Relaxed crystal structures

Zr4NbN4 (I4/m), relaxed in r2SCAN:
{"group": "I4/m", "cell": {"a": 7.113, "c": 4.628}, "sites": [["Zr", "8h", 0.1971, 0.3977, 0], ["Nb", "2a", 0, 0, 0], ["N", "8h", 0.0987, 0.7011, 0]]}

Nb5N4 (I4/m), relaxed in r2SCAN:
{"group": "I4/m", "cell": {"a": 6.915, "c": 4.367}, "sites": [["Nb", "8h", 0.2157, 0.4053, 0], ["Nb", "2a", 0, 0, 0], ["N", "8h", 0.0903, 0.6967, 0]]}
